Relaxed structures: amorphous Si90B10 oxynitride with 57% N

A learned potential made each cell by melting and quenching, and DFT then relaxed it at 0 K.

A cell of the glass, with its volume free (B4N34O25Si35), relaxed in r2SCAN+rVV10:
98
Lattice="10.4513 0 0 0 10.4513 0 0 0 10.4513" pbc="T T T"
O 5.914 10.372 0.029
N 0.964 5.362 0.167
Si 2.715 9.079 0.335
Si 5.755 1.521 0.383
O 7.175 2.324 0.48
N 3.423 4.085 0.848
Si 7.283 3.917 0.907
N 1.662 7.909 1.018
N 8.907 4.233 1.279
O 7.637 8.491 1.311
Si 1.92 4.741 1.413
O 3.626 9.842 1.409
Si 1.115 2.026 1.488
N 4.791 1.827 1.787
O 6.097 4.171 1.999
Si 4.575 3.558 2.074
N 10.006 1.571 2.203
N 0.943 3.584 2.182
O 2.229 1.245 2.32
Si 3.741 0.648 2.43
O 7.54 0.529 2.461
Si 9.716 3.323 2.471
O 2.213 5.837 2.565
Si 1.843 7.392 2.649
Si 7.361 9.353 2.63
Si 9.035 0.55 3.213
O 5.903 9.035 3.203
N 4.005 4.139 3.577
O 8.027 6.886 3.629
N 0.484 7.736 3.634
N 8.818 9.297 3.578
O 8.747 3.626 3.714
N 2.909 8.179 3.731
N 4.012 0.112 3.994
Si 4.546 8.644 4.072
N 5.177 6.915 4.25
Si 9.321 7.771 4.157
Si 4.864 5.254 4.635
O 8.944 1.163 4.727
Si 2.726 3.98 4.748
Si 6.795 6.657 4.689
Si 1.564 8.546 4.739
O 1.095 4.287 4.888
Si 7.799 3.709 5.037
N 6.59 4.953 4.978
Si 2.931 0.736 5.126
O 1.61 10.146 5.102
B 7.699 1.135 5.338
O 6.977 2.296 5.291
N 2.687 2.402 5.292
N 3.633 5.023 5.847
N 9.389 6.991 5.798
O 4.87 9.093 5.763
O 7.223 10.433 5.914
N 9.031 3.861 6.243
N 7.084 7.626 6.161
N 1.243 7.672 6.16
Si 0.278 4.002 6.295
B 0.249 6.627 6.284
Si 6.44 9.149 6.481
B 8.245 6.838 6.669
N 3.353 0.793 6.883
Si 2.582 2.358 7.033
O 0.538 5.491 6.99
Si 4.124 9.826 7.223
N 0.89 2.688 7.312
Si 3.806 5.106 7.552
Si 1.374 8.5 7.599
Si 8.477 4.221 7.822
N 8.049 5.923 7.779
N 3.032 8.714 7.754
O 0.402 9.786 7.763
O 7.195 3.17 7.973
N 5.645 9.584 7.953
N 3.177 3.605 8.138
N 5.396 5.184 8.134
O 3.224 6.389 8.402
B 3.48 7.685 8.672
Si 5.975 3.728 8.907
Si 6.7 6.117 8.867
O 0.971 7.599 8.893
Si 0.331 2.615 8.957
N 9.656 3.945 9.057
O 9.961 1.237 9.29
Si 0.066 10.179 9.312
N 6.826 7.743 9.496
N 4.937 2.514 9.637
Si 5.617 9.018 9.579
Si 3.257 3.13 9.841
N 4.035 8.311 9.895
O 9.304 9.277 9.91
N 6.896 4.806 9.985
O 1.551 10.051 10.075
N 1.632 2.421 10.176
Si 9.717 5.003 10.431
N 9.398 6.73 10.422
Si 0.676 7.015 10.364
Si 8.317 8.041 10.38

A cell of the glass, with its volume free (B4N34O25Si35), relaxed in r2SCAN+rVV10:
98
Lattice="10.4079 0 0 0 10.4079 0 0 0 10.4079" pbc="T T T"
O 5.051 3.885 0.043
N 0.885 1.572 0.068
N 1.958 4.246 0.172
Si 6.461 4.742 0.256
Si 0.544 3.255 0.373
Si 2.7 7.122 0.601
Si 10.109 0.532 0.765
O 8.773 1.409 0.783
O 7.489 3.727 0.992
Si 7.314 7.611 1.004
O 6.671 9.197 1.068
N 6.457 6.138 1.275
Si 10.18 8.543 1.262
N 1.201 7.538 1.381
O 4.427 0.382 1.471
N 3.533 6.005 1.603
O 3.717 8.324 1.595
Si 3.036 9.846 1.606
Si 7.84 2.349 1.7
O 6.49 1.488 1.754
Si 2.686 4.478 1.785
O 10.322 3.404 1.864
N 8.79 7.734 1.851
N 0 10.029 2.207
N 3.295 3.177 2.538
O 1.441 5.108 2.706
Si 5.503 0.799 2.777
Si 1.303 6.694 2.934
Si 4.016 7.106 2.858
Si 6.458 5.72 3.031
O 2.428 10.28 3.006
O 8.447 2.444 3.187
O 5.524 4.449 3.323
Si 9.974 2.993 3.433
Si 0.89 0.226 3.548
Si 8.716 7.121 3.465
N 7.964 5.671 3.618
N 5.546 7.182 3.558
O 0.631 1.796 3.685
Si 4.338 3.403 3.785
N 10.349 6.886 3.873
N 2.689 7.25 3.903
N 5.781 9.957 3.92
N 5.062 1.862 4.064
Si 6.249 8.428 4.555
N 7.973 8.211 4.692
N 9.866 3.969 4.874
O 0.783 10.055 5.047
Si 10.31 5.612 5.056
Si 5.363 0.664 5.211
O 3.845 3.948 5.281
O 1.451 5.545 5.507
Si 2.381 6.856 5.564
N 8.965 1.901 5.903
B 7.863 1.274 6.015
B 9.19 3.305 5.985
O 4.099 0.124 6.102
O 9.527 6.421 6.204
Si 8.654 7.797 6.235
N 5.496 8.487 6.171
N 6.64 0.773 6.399
O 1.668 8.095 6.355
Si 4.278 4.742 6.621
N 3.622 6.353 6.616
B 4.375 9.298 6.645
Si 0.793 9.458 6.559
O 5.931 4.614 6.672
N 9.618 8.98 7.064
N 7.408 7.265 7.238
B 6.065 7.657 7.227
N 8.703 3.988 7.253
O 3.588 8.907 7.706
Si 7.016 4.039 7.777
N 0.926 0.099 8.032
O 1.027 4.753 8.077
Si 3.732 7.299 8.053
Si 6.645 0.961 8.173
N 3.678 4.191 8.164
N 6.157 2.597 8.394
Si 9.832 4.66 8.423
O 5.33 7.268 8.35
Si 9.672 9.878 8.54
Si 7.86 6.6 8.742
N 8.056 0.135 8.81
O 9.432 6.184 8.859
Si 2.343 4.932 9.033
Si 4.578 3.065 9.094
N 7.037 5.137 9.104
N 5.675 10.336 9.245
Si 1.92 0.775 9.348
N 3.538 1.671 9.306
N 2.778 6.676 9.346
O 9.804 3.701 9.731
N 7.592 7.882 9.765
Si 7.068 9.501 9.862
Si 4.283 0.359 10.071
N 9.994 9.48 10.221
N 2.752 9.926 10.326

A cell of the glass, with its volume free (B4N34O25Si35), relaxed in r2SCAN+rVV10:
98
Lattice="10.487 0 0 0 10.487 0 0 0 10.487" pbc="T T T"
N 6.205 0.108 0.016
N 7.489 2.658 0.12
Si 5.911 1.765 0.221
Si 2.113 7.099 0.31
Si 1.91 4.234 0.443
Si 7.343 4.355 0.397
O 0.505 6.789 0.395
Si 7.589 9.73 0.419
Si 9.028 1.86 0.459
N 2.996 5.583 0.509
O 2.53 2.789 0.792
Si 4.699 5.576 0.797
O 5.311 7.078 0.951
N 8.66 0.335 1.126
Si 9.94 5.764 1.102
Si 3.959 9.361 1.087
O 3.454 0.425 1.162
N 2.583 8.364 1.327
N 0.511 4.44 1.456
N 7.698 8.428 1.483
O 5.263 2.293 1.601
N 10.092 1.962 1.989
O 7.334 4.517 2.027
Si 6.211 7.809 2.112
O 4.996 4.88 2.233
N 10.472 9.238 2.17
Si 9.168 8.176 2.432
Si 9.793 0.319 2.533
N 9.282 6.458 2.477
N 5.159 9.134 2.465
Si 0.096 3.387 2.697
B 6.163 4.336 2.726
Si 1.585 8.645 2.704
Si 4.776 2.494 3.132
O 6.644 6.769 3.285
O 2.082 10.104 3.297
O 3.387 3.31 3.526
N 1.642 7.293 3.635
O 6.054 3.376 3.699
N 4.47 1.022 3.806
Si 8.211 6.552 3.871
Si 5.269 9.989 4.001
N 8.697 8.197 4.098
N 10.345 3.874 4.198
N 9.61 0.238 4.406
Si 3.021 0.321 4.421
B 3.335 4.098 4.642
N 6.713 10.023 4.932
O 4.34 4.9 5.026
Si 8.403 9.56 5.017
N 1.823 1.224 5.226
Si 0.779 4.775 5.172
N 8.345 5.583 5.202
N 4.025 9.611 5.162
Si 1.688 7.447 5.263
Si 0.485 0.118 5.516
N 2.225 4.004 5.579
O 0.68 6.208 5.846
N 1.15 8.993 5.82
O 5.85 6.577 5.904
N 3.218 7.211 6.119
Si 4.345 6.001 6.229
Si 7.228 5.895 6.294
Si 2.159 2.475 6.35
Si 3.946 8.722 6.601
Si 6.519 9.889 6.662
N 8.249 9.416 6.79
O 3.592 2.15 7.052
B 1.528 9.555 7.101
N 0.574 0.173 7.284
O 0.891 2.736 7.329
N 5.47 8.739 7.439
N 2.809 9.377 7.728
N 5.94 0.618 7.769
O 5.872 3.302 7.79
O 4.475 5.447 7.774
N 7.247 5.563 7.944
Si 4.939 1.976 7.972
O 9.706 4.569 8.039
Si 8.843 8.845 8.315
O 9.277 7.263 8.366
Si 5.786 4.778 8.463
Si 0.171 3.39 8.614
Si 8.785 5.739 8.711
Si 0.339 0.573 8.908
B 3.081 8.74 8.998
Si 5.586 9.784 8.976
O 2.283 7.673 9.292
O 7.5 9.027 9.314
O 9.904 9.711 9.26
O 1.34 4.166 9.417
N 9.972 2.012 9.461
O 1.814 0.763 9.633
N 4.495 1.932 9.629
N 4.214 9.153 9.821
N 5.797 4.796 10.175
N 8.697 5.334 10.395
Si 3.048 1.456 10.476

A cell of the glass, with its volume free (B4N34O25Si35), relaxed in r2SCAN+rVV10:
98
Lattice="10.501 0 0 0 10.501 0 0 0 10.501" pbc="T T T"
N 5.086 10.07 0.139
O 2.266 3.973 0.162
N 0.71 6.4 0.231
N 0.652 9.548 0.166
Si 6.049 8.685 0.406
Si 5.636 2.99 0.486
O 8.769 0.357 0.599
Si 1.234 0.631 0.586
Si 1.908 5.355 0.992
O 5.357 7.338 0.989
Si 0.482 7.975 0.988
Si 4.403 0.891 1.055
O 9.215 4.894 1.199
O 3.253 6.134 1.315
O 5.308 4.309 1.412
O 7.298 8.904 1.407
N 2.727 0.822 1.525
N 5.652 1.8 1.875
O 1.81 8.157 1.887
N 0.319 0.967 2.05
Si 9.113 0.768 2.156
Si 4.334 6.995 2.197
N 9.757 7.483 2.173
N 1.056 4.863 2.43
Si 9.979 5.694 2.423
O 8.189 2.084 2.538
Si 8.291 8.368 2.581
B 2.564 8.862 2.722
N 3.953 8.51 2.912
Si 1.763 0.761 3.012
Si 4.817 4.303 2.989
O 3.333 3.612 3.086
Si 6.658 2.12 3.232
O 7.341 7.143 3.198
N 8.663 9.962 3.293
N 4.631 5.924 3.532
Si 1.803 3.775 3.571
N 2.172 9.803 3.789
N 5.967 3.512 4.019
N 9.358 5.363 3.997
N 1.524 2.103 4.144
O 6.828 1.08 4.46
Si 8.01 6.348 4.452
Si 3.649 8.972 4.578
Si 8.217 0.292 4.748
O 9.45 1.447 4.877
B 4.072 6.112 4.887
O 1.389 4.523 4.955
Si 0.083 5.482 5.187
N 8.732 7.731 5.176
Si 0.466 1.565 5.339
N 3.368 7.315 5.267
O 6.982 5.559 5.383
N 0.631 7.086 5.386
B 10.131 8.067 5.372
Si 5.95 4.295 5.61
O 10.425 9.371 5.74
N 4.346 9.904 5.715
N 4.301 4.969 5.876
N 7.947 10.12 6.288
Si 2.046 7.352 6.353
Si 7.887 8.436 6.443
O 10.054 4.934 6.632
O 6.361 7.971 6.612
B 0.936 9.837 6.558
N 0.811 0.847 6.812
N 1.983 8.995 6.995
N 6.409 3.623 7.138
Si 3.669 9.556 7.175
Si 3.234 4.71 7.292
N 2.042 5.989 7.395
N 1.969 3.541 7.745
Si 0.765 4.819 7.715
O 8.716 7.842 7.709
Si 8.079 0.451 7.762
N 8.846 2.081 7.813
O 4.219 8.205 8.046
Si 5.711 7.648 8.065
O 3.89 0.265 8.237
Si 10.368 1.26 8.264
Si 7.264 2.636 8.291
O 6.068 6.099 8.304
N 6.633 0.993 8.491
Si 5.803 4.54 8.493
O 4.197 4.491 8.589
N 9.469 10.312 8.562
Si 5.099 0.662 9.23
N 0.084 4.287 9.198
Si 8.199 7.509 9.191
N 6.685 8.287 9.342
Si 1.497 3.261 9.417
O 8.564 5.976 9.469
N 0.928 1.636 9.651
N 6.655 3.574 9.662
Si 9.572 9.822 10.132
N 4.509 1.982 10.173
O 9.161 8.259 10.25
Si 9.839 5.369 10.261
